Relaxed structures from a DFT study of an adlayer of MeCp on Rh(111)

They can include metastable forms and reference structures, such as a clean host or a free molecule. Learned potentials proposed many of the starting structures, and made any amorphous part.

A slab (C30H35Rh100), relaxed in rev-vdW-DF2 with the first 50 atoms held:
165
Lattice="13.4753 0 0 -6.7377 11.67 0 0 0 27.5" pbc="T T F"
Rh 0 1.556 6
Rh 2.695 1.556 6
Rh 5.39 1.556 6
Rh 8.085 1.556 6
Rh 10.78 1.556 6
Rh -1.347 3.89 6
Rh 1.348 3.89 6
Rh 4.043 3.89 6
Rh 6.738 3.89 6
Rh 9.433 3.89 6
Rh -2.695 6.224 6
Rh 0 6.224 6
Rh 2.695 6.224 6
Rh 5.39 6.224 6
Rh 8.085 6.224 6
Rh -4.043 8.558 6
Rh -1.347 8.558 6
Rh 1.348 8.558 6
Rh 4.043 8.558 6
Rh 6.738 8.558 6
Rh -5.39 10.892 6
Rh -2.695 10.892 6
Rh 0 10.892 6
Rh 2.695 10.892 6
Rh 5.39 10.892 6
Rh 1.348 0.778 8.2
Rh 4.043 0.778 8.2
Rh 6.738 0.778 8.2
Rh 9.433 0.778 8.2
Rh 12.128 0.778 8.2
Rh 0 3.112 8.2
Rh 2.695 3.112 8.2
Rh 5.39 3.112 8.2
Rh 8.085 3.112 8.2
Rh 10.78 3.112 8.2
Rh -1.347 5.446 8.2
Rh 1.348 5.446 8.2
Rh 4.043 5.446 8.2
Rh 6.738 5.446 8.2
Rh 9.433 5.446 8.2
Rh -2.695 7.78 8.2
Rh 0 7.78 8.2
Rh 2.695 7.78 8.2
Rh 5.39 7.78 8.2
Rh 8.085 7.78 8.2
Rh -4.043 10.114 8.2
Rh -1.347 10.114 8.2
Rh 1.348 10.114 8.2
Rh 4.043 10.114 8.2
Rh 6.738 10.114 8.2
Rh 9.437 2.338 10.345
Rh 0.001 4.67 10.339
Rh 2.706 4.654 10.344
Rh 1.353 7.012 10.346
Rh 5.397 0.013 10.373
Rh 8.101 0.004 10.398
Rh -1.333 2.323 10.374
Rh 1.352 2.312 10.374
Rh 4.05 2.317 10.398
Rh 6.736 2.333 10.374
Rh 5.397 4.671 10.396
Rh 8.073 4.673 10.359
Rh 10.77 4.681 10.377
Rh -4.049 7.011 10.369
Rh -1.364 7.016 10.374
Rh 4.057 7.003 10.364
Rh 6.73 7.008 10.382
Rh -2.69 9.337 10.377
Rh -0.012 9.343 10.388
Rh 5.396 9.329 10.367
Rh 8.072 9.329 10.413
Rh 2.697 9.354 10.386
Rh -6.732 11.665 10.364
Rh -4.043 11.663 10.374
Rh 4.04 11.662 10.361
Rh 10.796 1.566 12.493
Rh -1.347 3.893 12.494
Rh 1.341 3.919 12.495
Rh 4.015 3.889 12.501
Rh 9.454 3.892 12.494
Rh 0.024 6.208 12.495
Rh 2.662 6.207 12.494
Rh 8.081 6.214 12.494
Rh 1.355 8.561 12.508
Rh -2.655 10.903 12.51
Rh 0.017 10.874 12.521
Rh 5.382 10.91 12.483
Rh 8.103 1.553 12.606
Rh 6.714 3.898 12.647
Rh 4.024 8.542 12.555
Rh -4.014 8.573 12.566
Rh -5.393 10.898 12.558
Rh 5.393 1.53 12.699
Rh -0.018 1.585 12.728
Rh 2.706 1.559 12.686
Rh -2.7 6.202 12.686
Rh 5.356 6.197 12.727
Rh 6.735 8.553 12.713
Rh 2.717 10.937 12.707
Rh -1.29 8.549 12.764
H 4.123 10.506 14.517
C 2.477 0.572 14.647
C 7.458 1.374 14.611
C 8.346 2.506 14.581
C 7.539 3.721 14.624
C -3.461 6.876 14.646
C 4.415 8.202 14.596
C -3.511 8.354 14.607
C -5.47 11.41 14.601
C 0.13 0.675 14.696
C 6.057 1.851 14.712
C 2.099 1.957 14.715
C 6.155 3.328 14.66
C -2.091 6.451 14.72
C 4.609 6.746 14.727
C 6.736 7.783 14.74
C -2.111 8.803 14.734
C 5.753 8.82 14.672
C 0.618 2.028 14.772
C 6.02 6.498 14.763
C -1.242 7.662 14.818
H 9.374 2.492 14.93
C 3.227 11.036 14.868
H 3.429 0.168 14.974
H 7.72 0.403 15.023
H 7.959 4.646 15.015
H 2.564 6.066 14.969
H 9.179 6.27 15
H 12.646 0.368 15.112
H 2.712 2.75 15.149
H 5.359 3.937 15.082
H 0.889 7.278 15.094
H 5.906 9.82 15.075
H 0.35 4.124 15.229
H -1.769 5.505 15.158
H 7.699 7.894 15.226
H 3.593 8.642 15.16
H -4.267 8.901 15.176
H -1.849 9.77 15.17
H -5.496 10.469 15.161
H -1.143 3.159 15.337
H 6.445 5.636 15.262
H 1.814 9.343 15.317
H 10.989 1.307 15.439
H 3.77 4.853 15.423
C 3.56 5.93 15.431
C -0.058 3.143 15.524
C 10.268 0.532 15.695
C 0.006 7.624 15.654
C 2.255 10.274 15.653
H 5.276 0.184 15.875
C 5.337 1.282 15.918
H 4.333 1.698 16.061
H 0.22 8.617 16.067
H 3.486 6.264 16.484
H -0.145 6.929 16.499
H 0.106 3.013 16.611
H 5.926 1.531 16.822
C 1.981 10.952 16.814
C 9.529 0.488 16.852
H 1.275 10.65 17.59
H 10.288 2.27 17.793
C 9.511 1.507 17.945
H 8.537 2.027 17.987
H 9.669 1.052 18.935

A slab (C30H35Rh100), relaxed in rev-vdW-DF2 with the first 50 atoms held:
165
Lattice="13.4753 0 0 -6.7377 11.67 0 0 0 27.5" pbc="T T F"
Rh 0 1.556 6
Rh 2.695 1.556 6
Rh 5.39 1.556 6
Rh 8.085 1.556 6
Rh 10.78 1.556 6
Rh -1.347 3.89 6
Rh 1.348 3.89 6
Rh 4.043 3.89 6
Rh 6.738 3.89 6
Rh 9.433 3.89 6
Rh -2.695 6.224 6
Rh 0 6.224 6
Rh 2.695 6.224 6
Rh 5.39 6.224 6
Rh 8.085 6.224 6
Rh -4.043 8.558 6
Rh -1.347 8.558 6
Rh 1.348 8.558 6
Rh 4.043 8.558 6
Rh 6.738 8.558 6
Rh -5.39 10.892 6
Rh -2.695 10.892 6
Rh 0 10.892 6
Rh 2.695 10.892 6
Rh 5.39 10.892 6
Rh 1.348 0.778 8.2
Rh 4.043 0.778 8.2
Rh 6.738 0.778 8.2
Rh 9.433 0.778 8.2
Rh 12.128 0.778 8.2
Rh 0 3.112 8.2
Rh 2.695 3.112 8.2
Rh 5.39 3.112 8.2
Rh 8.085 3.112 8.2
Rh 10.78 3.112 8.2
Rh -1.347 5.446 8.2
Rh 1.348 5.446 8.2
Rh 4.043 5.446 8.2
Rh 6.738 5.446 8.2
Rh 9.433 5.446 8.2
Rh -2.695 7.78 8.2
Rh 0 7.78 8.2
Rh 2.695 7.78 8.2
Rh 5.39 7.78 8.2
Rh 8.085 7.78 8.2
Rh -4.043 10.114 8.2
Rh -1.347 10.114 8.2
Rh 1.348 10.114 8.2
Rh 4.043 10.114 8.2
Rh 6.738 10.114 8.2
Rh 9.426 2.334 10.348
Rh 0.001 4.669 10.339
Rh 2.704 4.659 10.345
Rh 1.354 7.014 10.339
Rh 5.388 0.014 10.381
Rh 8.09 0.008 10.397
Rh 1.346 2.312 10.376
Rh 4.039 2.317 10.407
Rh 6.727 2.336 10.379
Rh 12.132 2.32 10.365
Rh 5.395 4.671 10.4
Rh 8.072 4.675 10.353
Rh 10.769 4.667 10.354
Rh -4.045 7.011 10.365
Rh -1.355 7.019 10.364
Rh 4.057 7.01 10.372
Rh 6.73 7.005 10.368
Rh -5.378 9.322 10.418
Rh -2.696 9.337 10.393
Rh -0.015 9.344 10.384
Rh 2.707 9.345 10.394
Rh 5.399 9.332 10.371
Rh -4.046 11.666 10.382
Rh 4.034 11.659 10.356
Rh 6.74 11.662 10.365
Rh 10.769 1.565 12.49
Rh -1.363 3.898 12.485
Rh 1.337 3.922 12.493
Rh 4.01 3.891 12.506
Rh 9.449 3.904 12.487
Rh 0.023 6.206 12.494
Rh 2.658 6.216 12.493
Rh 8.084 6.222 12.484
Rh 1.34 8.549 12.493
Rh -2.673 10.915 12.524
Rh -0.012 10.882 12.519
Rh 5.36 10.917 12.488
Rh 8.082 1.564 12.623
Rh 6.724 3.925 12.648
Rh -2.687 6.2 12.553
Rh 6.731 8.541 12.586
Rh -5.417 10.899 12.561
Rh -0.057 1.591 12.693
Rh 2.671 1.565 12.725
Rh 5.372 1.567 12.715
Rh 5.342 6.211 12.725
Rh -4.032 8.559 12.714
Rh 4.039 8.569 12.661
Rh 2.662 10.936 12.66
Rh -1.308 8.536 12.76
H 3.411 10.145 14.422
C 7.377 1.417 14.629
C 8.373 2.453 14.602
C 7.673 3.741 14.619
C -2.66 6.645 14.604
C 6.377 8.107 14.637
C -5.621 11.418 14.597
C 2.325 0.588 14.681
C -0.024 0.678 14.658
C 1.934 1.97 14.733
C 6.027 2.009 14.718
C 6.26 3.474 14.675
C 5.98 6.682 14.725
C -3.835 7.527 14.661
C 4.02 7.969 14.715
C 5.14 8.869 14.673
C 0.453 2.031 14.756
C 4.539 6.591 14.775
C -1.471 7.515 14.765
C -3.393 8.892 14.754
C -1.917 8.882 14.801
H 0.215 6.146 14.872
C 2.642 10.778 14.884
H 3.271 0.202 15.048
H 7.532 0.423 15.027
H 12.474 0.371 15.033
H 9.392 2.335 14.966
H 8.158 4.65 14.983
H 8.684 7.161 15.028
H 0.946 9.317 14.955
H 5.119 9.896 15.034
H 5.551 4.152 15.135
H 3.752 4.559 15.077
H -2.679 5.68 15.125
H 2.526 2.765 15.19
H 0.117 4.109 15.235
H 6.642 5.941 15.169
H 3.062 8.218 15.174
H 7.244 8.475 15.191
H -3.963 9.687 15.228
H -5.686 10.481 15.157
H -1.349 3.102 15.294
H -1.344 9.694 15.256
H 2.631 5.869 15.443
C -0.268 3.116 15.505
C 3.691 5.572 15.5
C -0.263 6.953 15.462
C 1.506 10.092 15.475
H 0.503 7.703 15.681
H 10.685 0.718 15.802
C 9.827 0.052 15.89
H 5.12 0.397 15.857
C 5.222 1.492 15.892
H 4.228 1.948 15.965
H -0.587 6.503 16.42
H -0.123 2.975 16.594
H 3.977 5.527 16.568
C 1.278 10.607 16.733
H 5.767 1.734 16.826
C 2.271 11.628 16.999
H 0.49 10.306 17.426
H 9.983 1.42 18.243
C 9.099 0.767 18.253
H 8.209 1.409 18.38
H 9.157 0.129 19.15

A slab (C42H49Rh100), relaxed in rev-vdW-DF2 with the first 50 atoms held:
191
Lattice="13.4753 0 0 -6.7377 11.67 0 0 0 27.5" pbc="T T F"
Rh 0 1.556 6
Rh 2.695 1.556 6
Rh 5.39 1.556 6
Rh 8.085 1.556 6
Rh 10.78 1.556 6
Rh -1.347 3.89 6
Rh 1.348 3.89 6
Rh 4.043 3.89 6
Rh 6.738 3.89 6
Rh 9.433 3.89 6
Rh -2.695 6.224 6
Rh 0 6.224 6
Rh 2.695 6.224 6
Rh 5.39 6.224 6
Rh 8.085 6.224 6
Rh -4.043 8.558 6
Rh -1.347 8.558 6
Rh 1.348 8.558 6
Rh 4.043 8.558 6
Rh 6.738 8.558 6
Rh -5.39 10.892 6
Rh -2.695 10.892 6
Rh 0 10.892 6
Rh 2.695 10.892 6
Rh 5.39 10.892 6
Rh 1.348 0.778 8.2
Rh 4.043 0.778 8.2
Rh 6.738 0.778 8.2
Rh 9.433 0.778 8.2
Rh 12.128 0.778 8.2
Rh 0 3.112 8.2
Rh 2.695 3.112 8.2
Rh 5.39 3.112 8.2
Rh 8.085 3.112 8.2
Rh 10.78 3.112 8.2
Rh -1.347 5.446 8.2
Rh 1.348 5.446 8.2
Rh 4.043 5.446 8.2
Rh 6.738 5.446 8.2
Rh 9.433 5.446 8.2
Rh -2.695 7.78 8.2
Rh 0 7.78 8.2
Rh 2.695 7.78 8.2
Rh 5.39 7.78 8.2
Rh 8.085 7.78 8.2
Rh -4.043 10.114 8.2
Rh -1.347 10.114 8.2
Rh 1.348 10.114 8.2
Rh 4.043 10.114 8.2
Rh 6.738 10.114 8.2
Rh 2.701 0.008 10.349
Rh -2.691 4.662 10.347
Rh 6.734 7.007 10.348
Rh 5.404 0.007 10.373
Rh 8.098 0.021 10.395
Rh 13.467 0.011 10.364
Rh -1.331 2.313 10.394
Rh 1.344 2.326 10.419
Rh 4.039 2.317 10.403
Rh 6.751 2.328 10.395
Rh 9.436 2.339 10.375
Rh -0.015 4.658 10.368
Rh 2.691 4.66 10.368
Rh 5.388 4.669 10.37
Rh 8.087 4.674 10.363
Rh -1.334 7.007 10.376
Rh 1.344 7 10.38
Rh 4.03 7.01 10.409
Rh 9.419 7.009 10.371
Rh -5.376 9.326 10.354
Rh -2.685 9.347 10.382
Rh 0.011 9.347 10.378
Rh 2.699 9.34 10.365
Rh 5.374 9.339 10.371
Rh 4.028 11.664 10.366
Rh 10.794 1.535 12.532
Rh 1.328 3.92 12.536
Rh 4.042 3.88 12.515
Rh 6.718 3.897 12.484
Rh -2.697 6.237 12.45
Rh 2.7 6.199 12.542
Rh 1.346 8.547 12.534
Rh 6.738 8.588 12.462
Rh -5.396 10.871 12.476
Rh -2.677 10.914 12.516
Rh -0.001 10.94 12.513
Rh 5.392 10.902 12.494
Rh 5.396 1.556 12.647
Rh -1.411 3.853 12.564
Rh 9.378 3.975 12.571
Rh -0.02 6.238 12.601
Rh 5.377 6.189 12.592
Rh 8.041 6.25 12.621
Rh -4.023 8.574 12.63
Rh -1.34 8.612 12.592
Rh 2.694 1.557 12.706
Rh 4.051 8.568 12.746
Rh 2.699 10.892 12.67
Rh 8.168 1.575 12.813
Rh 0.008 1.554 12.868
H 0.817 3.831 14.324
H 5.247 7.202 14.331
H 6.72 1.898 14.403
H 7.702 7.713 14.43
C 10.642 2.022 14.541
C 11.219 3.385 14.509
C 1.071 4.931 14.506
H -3.53 7.062 14.475
H -1.075 7.794 14.514
C -5.353 11.153 14.515
C 2.588 0.321 14.591
C 8.867 3.56 14.617
C 10.091 4.303 14.576
C 1.719 8.767 14.568
C 1.839 10.228 14.601
C 0.237 0.374 14.699
C 5.644 1.785 14.749
H -1.103 5.551 14.746
C 5.953 6.438 14.742
C 7.399 6.678 14.7
C -3.306 8.123 14.676
C 3.093 8.248 14.697
C 3.23 10.573 14.719
C 2.184 1.684 14.799
C 9.156 2.121 14.759
H 5.022 3.945 14.793
C -1.889 8.493 14.795
C 4.019 9.335 14.842
H 10.2 5.33 14.916
H 1.02 10.875 14.914
H -3.172 11.603 14.894
C 0.713 1.692 15.008
H 7.926 3.974 14.983
C -0.059 5.724 14.991
H -5.349 10.164 14.969
H 12.769 0.002 15.096
H 11.197 1.292 15.135
H -1.358 3.602 15.087
H 3.277 7.248 15.081
H 0.909 8.262 15.097
H 6.182 9.426 15.193
H 3.582 11.479 15.194
H 2.822 2.423 15.28
C 5.127 3.014 15.349
H 3.108 4.67 15.377
C 2.145 5.168 15.434
C 5.236 9.316 15.743
C 5.631 0.811 15.838
C -3.955 8.737 15.804
H -0.665 11.494 15.767
C 7.908 6.15 15.942
C -1.759 9.299 15.94
C 5.66 5.816 15.965
C 8.67 1.59 16.105
H 8.481 8.609 16.095
H 8.632 0.499 16.199
C 0.351 6.362 16.174
C 0.199 2.379 16.257
H 0.357 3.464 16.304
H 4.669 5.568 16.331
H 8.938 6.188 16.287
H 5.297 8.379 16.312
H 7.68 1.986 16.359
H -0.813 9.648 16.353
H -0.857 2.153 16.454
C 1.692 6.01 16.46
H 5.166 10.146 16.466
C -3.034 9.45 16.558
C 4.851 2.788 16.674
C 6.861 5.639 16.704
H -0.288 6.971 16.814
H 9.38 1.958 16.872
C 5.226 1.428 17.002
H 0.779 1.947 17.095
H 4.461 3.508 17.395
H 3.08 7.358 17.437
H -3.479 11.278 17.597
C 2.455 6.475 17.663
C -3.401 10.197 17.798
H 6.999 3.914 17.98
C 6.992 5.015 18.056
H 3.125 5.694 18.053
H -4.376 9.853 18.173
C 5.412 0.949 18.408
H -0.973 11.58 18.443
H 7.925 5.326 18.547
H 1.767 6.764 18.471
H -2.661 10.065 18.6
H 6.15 5.284 18.712
H 6.169 1.572 18.917
H 4.491 1.022 19.01

A slab (C42H49Rh100), relaxed in rev-vdW-DF2 with the first 50 atoms held:
191
Lattice="13.4753 0 0 -6.7377 11.67 0 0 0 27.5" pbc="T T F"
Rh 0 1.556 6
Rh 2.695 1.556 6
Rh 5.39 1.556 6
Rh 8.085 1.556 6
Rh 10.78 1.556 6
Rh -1.347 3.89 6
Rh 1.348 3.89 6
Rh 4.043 3.89 6
Rh 6.738 3.89 6
Rh 9.433 3.89 6
Rh -2.695 6.224 6
Rh 0 6.224 6
Rh 2.695 6.224 6
Rh 5.39 6.224 6
Rh 8.085 6.224 6
Rh -4.043 8.558 6
Rh -1.347 8.558 6
Rh 1.348 8.558 6
Rh 4.043 8.558 6
Rh 6.738 8.558 6
Rh -5.39 10.892 6
Rh -2.695 10.892 6
Rh 0 10.892 6
Rh 2.695 10.892 6
Rh 5.39 10.892 6
Rh 1.348 0.778 8.2
Rh 4.043 0.778 8.2
Rh 6.738 0.778 8.2
Rh 9.433 0.778 8.2
Rh 12.128 0.778 8.2
Rh 0 3.112 8.2
Rh 2.695 3.112 8.2
Rh 5.39 3.112 8.2
Rh 8.085 3.112 8.2
Rh 10.78 3.112 8.2
Rh -1.347 5.446 8.2
Rh 1.348 5.446 8.2
Rh 4.043 5.446 8.2
Rh 6.738 5.446 8.2
Rh 9.433 5.446 8.2
Rh -2.695 7.78 8.2
Rh 0 7.78 8.2
Rh 2.695 7.78 8.2
Rh 5.39 7.78 8.2
Rh 8.085 7.78 8.2
Rh -4.043 10.114 8.2
Rh -1.347 10.114 8.2
Rh 1.348 10.114 8.2
Rh 4.043 10.114 8.2
Rh 6.738 10.114 8.2
Rh 10.778 4.657 10.344
Rh 6.734 7.012 10.349
Rh -0.001 0.002 10.374
Rh 2.702 0.018 10.352
Rh 5.404 0.004 10.377
Rh 8.096 0.019 10.393
Rh 1.334 2.328 10.4
Rh 4.048 2.328 10.384
Rh 6.748 2.329 10.391
Rh 9.433 2.336 10.375
Rh 12.136 2.31 10.395
Rh -0.023 4.654 10.363
Rh 2.692 4.659 10.372
Rh 5.386 4.675 10.374
Rh 8.082 4.676 10.363
Rh -1.336 6.999 10.371
Rh 1.344 6.997 10.374
Rh 4.03 7.015 10.411
Rh 9.419 7.009 10.374
Rh -5.374 9.339 10.369
Rh -2.686 9.344 10.377
Rh 0.009 9.344 10.37
Rh 2.7 9.34 10.366
Rh 5.373 9.343 10.38
Rh 4.024 11.661 10.38
Rh 10.766 1.534 12.547
Rh 1.31 3.903 12.53
Rh 4.037 3.873 12.528
Rh 6.712 3.899 12.481
Rh -2.698 6.227 12.45
Rh 2.698 6.194 12.541
Rh 1.346 8.534 12.509
Rh 6.737 8.58 12.461
Rh -2.668 10.91 12.514
Rh -0.005 10.933 12.513
Rh 5.385 10.898 12.515
Rh 5.374 1.548 12.63
Rh 2.67 1.577 12.589
Rh -1.43 3.847 12.572
Rh 9.365 3.975 12.57
Rh -0.018 6.214 12.599
Rh 5.377 6.195 12.592
Rh 8.041 6.259 12.637
Rh -4.011 8.565 12.625
Rh -1.333 8.589 12.575
Rh -5.359 10.86 12.558
Rh 2.69 10.885 12.684
Rh -0.021 1.541 12.82
Rh 8.141 1.579 12.789
Rh 4.053 8.576 12.777
H 0.808 3.817 14.296
H 5.26 7.284 14.291
H -1.151 7.661 14.301
H -3.682 7.276 14.431
H 6.673 1.46 14.508
C 11.152 3.369 14.518
C 1.033 4.937 14.464
H 7.737 7.802 14.488
C 1.673 8.678 14.546
C 2.109 1.251 14.616
C 10.544 2.018 14.558
C 8.806 3.593 14.616
C 10.045 4.314 14.58
C 1.717 10.142 14.593
C -5.812 10.866 14.595
C -4.502 11.463 14.556
C -0.046 0.292 14.655
C 5.962 6.519 14.719
C 7.409 6.77 14.724
C 3.067 8.222 14.685
C -1.837 8.456 14.723
C 5.605 1.638 14.773
C 9.056 2.147 14.752
H 5.611 3.9 14.785
H -1.146 5.507 14.815
C -3.285 8.254 14.767
C 3.088 10.554 14.755
H -3.589 10.941 14.843
C 0.671 1.528 14.883
H 10.167 5.349 14.9
C 3.929 9.351 14.9
H 0.853 10.745 14.887
H 7.875 4.032 14.972
H 0.88 8.112 15.034
H 7.45 9.874 14.986
H 12.44 0.143 15.081
H 2.859 1.852 15.136
H -1.411 3.565 15.083
C -0.1 5.645 15.064
H 3.284 7.234 15.082
H 11.065 1.288 15.181
C 5.269 2.976 15.249
H 3.117 4.69 15.217
H 3.375 11.47 15.257
C 2.152 5.172 15.352
H -1.589 11.311 15.713
C 5.047 0.723 15.755
H 5.796 8.61 15.803
C 5.636 5.863 15.912
C -1.45 9.035 15.945
C 7.882 6.208 15.969
C 4.996 9.339 15.97
H 8.357 0.505 16.095
C 8.503 1.59 16.066
C 0.337 2.294 16.148
C -3.71 8.737 16.054
H 5.442 10.326 16.126
H 0.76 3.303 16.214
H 4.638 5.575 16.221
C 0.345 6.233 16.249
H 7.547 2.062 16.327
H -0.741 2.331 16.35
H 8.905 6.242 16.339
H -0.433 9.278 16.252
C 4.544 2.851 16.412
C 1.719 5.929 16.446
H -4.723 8.695 16.452
C 4.403 1.455 16.737
C 6.815 5.666 16.681
C -2.589 9.142 16.785
H 9.225 1.844 16.867
H 4.512 9.059 16.925
H 0.79 1.713 16.974
H 4.121 3.651 17.019
H -0.281 6.784 16.951
H 3.142 7.235 17.431
C 2.505 6.359 17.647
H 2.988 0.118 17.672
C 3.613 0.988 17.921
H 6.722 3.901 17.907
C 6.894 4.986 18.011
H 3.171 5.563 18.017
H 2.951 1.792 18.276
C -2.534 9.428 18.253
H 7.878 5.134 18.476
H 1.831 6.64 18.469
H -1.804 10.215 18.49
H 6.125 5.364 18.703
H -3.511 9.726 18.656
H 4.254 0.702 18.77
H -2.218 8.521 18.798

A slab (C42H49Rh100), relaxed in rev-vdW-DF2 with the first 50 atoms held:
191
Lattice="13.4753 0 0 -6.7377 11.67 0 0 0 27.5" pbc="T T F"
Rh 0 1.556 6
Rh 2.695 1.556 6
Rh 5.39 1.556 6
Rh 8.085 1.556 6
Rh 10.78 1.556 6
Rh -1.347 3.89 6
Rh 1.348 3.89 6
Rh 4.043 3.89 6
Rh 6.738 3.89 6
Rh 9.433 3.89 6
Rh -2.695 6.224 6
Rh 0 6.224 6
Rh 2.695 6.224 6
Rh 5.39 6.224 6
Rh 8.085 6.224 6
Rh -4.043 8.558 6
Rh -1.347 8.558 6
Rh 1.348 8.558 6
Rh 4.043 8.558 6
Rh 6.738 8.558 6
Rh -5.39 10.892 6
Rh -2.695 10.892 6
Rh 0 10.892 6
Rh 2.695 10.892 6
Rh 5.39 10.892 6
Rh 1.348 0.778 8.2
Rh 4.043 0.778 8.2
Rh 6.738 0.778 8.2
Rh 9.433 0.778 8.2
Rh 12.128 0.778 8.2
Rh 0 3.112 8.2
Rh 2.695 3.112 8.2
Rh 5.39 3.112 8.2
Rh 8.085 3.112 8.2
Rh 10.78 3.112 8.2
Rh -1.347 5.446 8.2
Rh 1.348 5.446 8.2
Rh 4.043 5.446 8.2
Rh 6.738 5.446 8.2
Rh 9.433 5.446 8.2
Rh -2.695 7.78 8.2
Rh 0 7.78 8.2
Rh 2.695 7.78 8.2
Rh 5.39 7.78 8.2
Rh 8.085 7.78 8.2
Rh -4.043 10.114 8.2
Rh -1.347 10.114 8.2
Rh 1.348 10.114 8.2
Rh 4.043 10.114 8.2
Rh 6.738 10.114 8.2
Rh 2.701 0.009 10.348
Rh 10.782 4.659 10.345
Rh 6.736 7.007 10.348
Rh 5.404 0.008 10.378
Rh 8.096 0.022 10.392
Rh 13.465 0.008 10.364
Rh -1.334 2.311 10.397
Rh 1.341 2.325 10.41
Rh 4.042 2.321 10.403
Rh 6.75 2.329 10.392
Rh 9.434 2.339 10.378
Rh -0.017 4.655 10.365
Rh 2.696 4.657 10.373
Rh 5.388 4.673 10.375
Rh 8.085 4.675 10.365
Rh -1.334 7.001 10.373
Rh 1.346 6.997 10.376
Rh 4.03 7.011 10.412
Rh 9.421 7.009 10.374
Rh -5.375 9.329 10.357
Rh -2.683 9.346 10.38
Rh 0.012 9.348 10.37
Rh 2.698 9.341 10.362
Rh 5.373 9.34 10.373
Rh 4.024 11.664 10.372
Rh 10.784 1.535 12.545
Rh 1.323 3.906 12.528
Rh 4.047 3.876 12.533
Rh 6.721 3.903 12.48
Rh -2.695 6.233 12.454
Rh 2.703 6.193 12.547
Rh 1.349 8.539 12.515
Rh 6.735 8.587 12.457
Rh -5.393 10.865 12.481
Rh -2.671 10.911 12.52
Rh 0 10.939 12.513
Rh 5.386 10.901 12.499
Rh -1.416 3.849 12.569
Rh 9.374 3.98 12.577
Rh -0.015 6.222 12.598
Rh 5.384 6.2 12.597
Rh 8.048 6.265 12.64
Rh -4.011 8.581 12.626
Rh -1.33 8.599 12.574
Rh 2.685 1.553 12.652
Rh 5.395 1.557 12.65
Rh 2.693 10.892 12.668
Rh 8.161 1.585 12.806
Rh 4.046 8.576 12.753
Rh -0.005 1.542 12.859
H 0.845 3.823 14.305
H 5.283 7.325 14.31
H -1.137 7.688 14.313
H -3.664 7.322 14.431
H 6.76 1.522 14.506
C 11.204 3.38 14.517
C 1.081 4.937 14.471
H 7.752 7.843 14.486
C -5.489 11.037 14.535
C 2.485 0.134 14.553
C 10.604 2.025 14.557
C 8.857 3.593 14.63
C 10.091 4.319 14.581
C 1.697 8.712 14.551
C 1.756 10.175 14.587
C 0.154 0.329 14.693
C 2.176 1.532 14.727
C 5.984 6.563 14.73
C 7.432 6.805 14.712
C 3.085 8.245 14.692
C -1.816 8.496 14.72
C 3.132 10.574 14.729
C 5.693 1.694 14.788
C 9.117 2.148 14.767
H 5.678 3.958 14.759
H -1.098 5.515 14.793
C -3.263 8.297 14.774
H -3.291 11.361 14.822
H 10.21 5.356 14.897
C 3.964 9.365 14.863
H 0.902 10.788 14.893
C 0.711 1.628 14.965
H 7.927 4.027 14.996
C -0.053 5.674 15.034
H 0.901 8.158 15.049
H -5.529 10.044 14.977
H 12.669 0.026 15.108
H -1.365 3.579 15.087
H 3.302 7.255 15.082
H 11.143 1.288 15.157
H 2.862 2.233 15.205
H 3.439 11.488 15.219
C 5.365 3.039 15.253
H 3.156 4.694 15.253
H 6.117 9.395 15.295
C 2.187 5.174 15.37
C 5.181 0.796 15.812
C 5.148 9.367 15.806
H -1.439 11.385 15.795
C 5.674 5.91 15.928
C 7.922 6.239 15.949
C -1.423 9.088 15.936
H 8.452 0.504 16.126
C 8.582 1.591 16.088
C -3.681 8.785 16.058
C 0.256 2.352 16.216
C 0.382 6.276 16.22
H -0.404 9.328 16.239
H 0.481 3.425 16.256
H 4.677 5.632 16.252
H 8.95 6.265 16.303
H 7.623 2.052 16.356
H -0.81 2.193 16.424
C 4.679 2.93 16.441
C 1.746 5.958 16.444
H 5.145 8.468 16.438
H -4.688 8.725 16.469
H 5.088 10.245 16.47
C 6.864 5.704 16.678
C 4.557 1.54 16.796
C -2.557 9.2 16.78
H 9.309 1.861 16.88
H -0.25 6.843 16.905
H 4.271 3.736 17.05
H 0.815 1.888 17.051
H 3.13 7.304 17.432
C 2.523 6.405 17.645
H 3.115 0.264 17.77
H 6.829 3.936 17.904
C 3.801 1.09 18.007
C 6.966 5.026 18.007
H 3.212 5.629 18.009
C -2.496 9.484 18.248
H 3.201 1.921 18.41
H 7.947 5.206 18.47
H 1.843 6.662 18.47
H -1.734 10.238 18.489
H -3.461 9.822 18.648
H 6.187 5.38 18.702
H 4.462 0.745 18.818
H -2.221 8.564 18.795
